Relaxed structures from a DFT study of a recoiling O atom in HfO2; monoclinic baddeleyite structure, axes a < b < c, β = 99°, bonded to 3 Hf, 192-atom cell at 0 K, 33° from pointing at a bonded neighbour, on a line that passes 1.0 Å from the O atom 2.6 Å ahead

They can include metastable forms, forms that only their symmetry keeps from distorting, and reference structures, such as a clean host or a free molecule. Many lattices were held, and may come from another functional. Learned potentials proposed many of the starting structures, and made any amorphous part.

A supercell after a recoil (64 Hf and 128 O atoms), relaxed in r2SCAN:
192
Lattice="8.4685 0 10.3744 6.806 -5.1587 -10.4056 10.183 10.3175 -0.0208" pbc="T T T"
Hf 10.582 -0.239 -9.274
Hf 15.725 4.897 -9.304
Hf 12.839 2.32 -8.858
Hf 7.593 -2.659 -8.76
O 9.436 -1.864 -8.645
O 14.572 3.389 -8.629
O 6.118 -3.917 -7.866
O 11.268 1.213 -7.88
O 11.694 -1.309 -7.661
O 16.841 3.91 -7.705
O 8.536 -3.639 -7.175
O 13.577 1.685 -6.971
Hf 10.175 -2.433 -6.707
Hf 15.331 2.702 -6.707
Hf 12.378 0.183 -6.265
Hf 12.412 5.303 -6.276
Hf 17.487 5.328 -6.277
O 8.95 -0.978 -6.011
O 14.062 -0.905 -6.018
O 14.148 4.246 -6.011
O 19.23 4.3 -5.986
O 10.836 -3.856 -5.298
O 10.793 1.282 -5.303
O 15.936 1.286 -5.302
O 15.928 6.447 -5.293
O 11.3 -1.367 -5.08
O 11.332 3.784 -5.089
O 16.456 3.794 -5.089
O 6.2 -1.359 -5.048
O 8.023 0.815 -4.367
O 13.1 0.816 -4.374
O 13.164 5.989 -4.384
O 18.267 6.061 -4.442
Hf 9.738 -0.266 -4.122
Hf 4.658 -0.216 -4.087
Hf 14.863 -0.212 -4.145
Hf 9.745 4.906 -4.129
Hf 14.863 4.881 -4.111
Hf 19.941 4.913 -4.121
Hf 11.979 -2.817 -3.673
Hf 6.849 2.337 -3.672
Hf 11.952 2.329 -3.672
Hf 17.076 2.283 -3.724
Hf 11.981 7.476 -3.709
Hf 6.856 -2.828 -3.647
O 13.697 -1.752 -3.408
O 8.563 -1.746 -3.377
O 8.58 3.393 -3.419
O 13.67 3.401 -3.406
O 18.772 3.416 -3.413
O 3.467 -1.696 -3.338
O 10.429 -3.942 -2.695
O 5.283 1.233 -2.664
O 10.381 1.201 -2.721
O 15.49 1.235 -2.709
O 10.406 6.389 -2.73
O 15.454 6.389 -2.693
O 10.882 -1.31 -2.498
O 15.989 -1.26 -2.48
O 10.88 3.887 -2.501
O 15.988 3.871 -2.494
O 21.087 3.868 -2.495
O 5.787 -1.279 -2.445
O 12.758 -3.48 -1.78
O 17.831 1.627 -1.834
O 7.607 1.686 -1.781
O 17.792 6.801 -1.8
O 12.673 6.914 -1.783
O 12.661 1.72 -1.748
Hf 14.453 -2.368 -1.556
Hf 9.312 -2.424 -1.511
Hf 9.323 2.772 -1.53
Hf 14.389 2.798 -1.484
Hf 19.515 2.752 -1.53
Hf 14.409 7.913 -1.5
Hf 6.463 0.194 -1.078
Hf 11.515 0.156 -1.118
Hf 16.62 0.203 -1.067
Hf 16.588 5.308 -1.06
Hf 21.743 5.339 -1.104
Hf 11.535 5.363 -1.096
O 13.257 -0.878 -0.867
O 8.141 -0.913 -0.807
O 18.33 4.22 -0.807
O 8.155 4.26 -0.805
O 23.506 4.312 -0.848
O 13.266 4.362 -0.844
O 18.293 -0.914 -0.694
O 3.063 -0.805 -0.654
O 9.933 1.293 -0.139
O 15.036 1.303 -0.111
O 20.137 1.282 -0.096
O 20.176 6.422 -0.131
O 9.948 6.467 -0.128
O 15.063 6.463 -0.092
O 15.422 -3.897 -0.003
O 4.857 1.258 -0.035
O 5.426 -1.396 0.145
O 10.442 -1.399 0.091
O 15.489 -1.335 0.115
O 10.478 3.814 0.092
O 15.543 3.807 0.122
O 20.687 3.785 0.093
O 10.523 8.976 0.087
O 5.367 3.791 0.167
O 12.146 0.661 0.796
O 7.158 0.799 0.837
O 17.326 0.814 0.846
O 17.397 5.947 0.803
O 7.189 5.972 0.834
O 22.517 6.009 0.777
O 12.267 6.076 0.78
Hf 8.901 -0.267 1.086
Hf 13.924 -0.203 1.068
Hf 8.927 4.917 1.092
Hf 19.101 4.868 1.065
Hf 4.038 -0.345 1.159
Hf 13.86 4.892 1.209
Hf 11.096 2.286 1.444
Hf 11.11 -2.837 1.51
Hf 16.143 2.352 1.534
O 12.959 3.067 1.461
Hf 16.251 7.412 1.525
Hf 11.107 7.535 1.526
Hf 6.04 2.336 1.562
O 7.762 -1.781 1.796
O 12.844 -1.778 1.793
O 7.737 3.411 1.795
O 17.925 3.373 1.778
O 12.808 8.724 1.82
O 4.447 1.178 2.515
O 9.498 1.193 2.472
O 14.619 1.18 2.506
O 9.583 6.365 2.459
O 14.683 6.433 2.497
O 19.743 6.355 2.461
O 10.064 -1.298 2.699
O 15.109 -1.288 2.737
O 10.067 3.819 2.692
O 15.183 3.846 2.718
O 20.237 3.859 2.693
O 15.205 9.012 2.715
O 12.799 4.79 3.104
O 11.839 1.619 3.299
O 6.742 1.702 3.439
O 16.935 1.672 3.425
O 16.975 6.812 3.418
O 22.014 6.836 3.4
O 11.767 7.045 3.446
Hf 13.418 2.865 3.626
Hf 13.509 -2.407 3.719
Hf 8.483 2.78 3.696
Hf 18.637 2.757 3.667
Hf 13.557 7.926 3.702
Hf 18.676 7.898 3.659
Hf 11.014 5.196 4.033
Hf 10.663 0.193 4.093
Hf 15.728 0.229 4.137
Hf 15.726 5.332 4.114
Hf 5.604 0.181 4.154
O 7.322 -0.892 4.379
O 12.365 -0.9 4.414
O 17.476 4.263 4.377
O 12.051 3.615 4.98
O 9.12 1.286 5.058
O 14.191 1.332 5.103
O 19.316 6.43 5.059
O 14.188 6.473 5.105
O 9.62 -1.376 5.295
O 9.526 3.799 5.314
O 14.657 3.848 5.315
O 14.715 8.968 5.312
O 11.52 6.006 5.918
O 6.328 0.818 6.028
O 11.431 0.877 6.01
O 16.494 5.97 6.018
Hf 8.053 -0.24 6.247
Hf 13.13 4.836 6.362
Hf 10.345 2.436 6.678
Hf 15.331 7.482 6.708
O 17.061 8.555 6.951
O 11.862 3.586 7.329
O 8.72 1.242 7.655
O 13.784 6.357 7.717
O 19.352 9.031 7.827
O 14.282 3.844 7.944
O 16.07 6.864 8.62
O 10.999 1.654 8.698
Hf 17.784 7.903 8.842
Hf 12.69 2.77 8.983
Hf 9.809 0.107 9.156
Hf 14.914 5.341 9.332
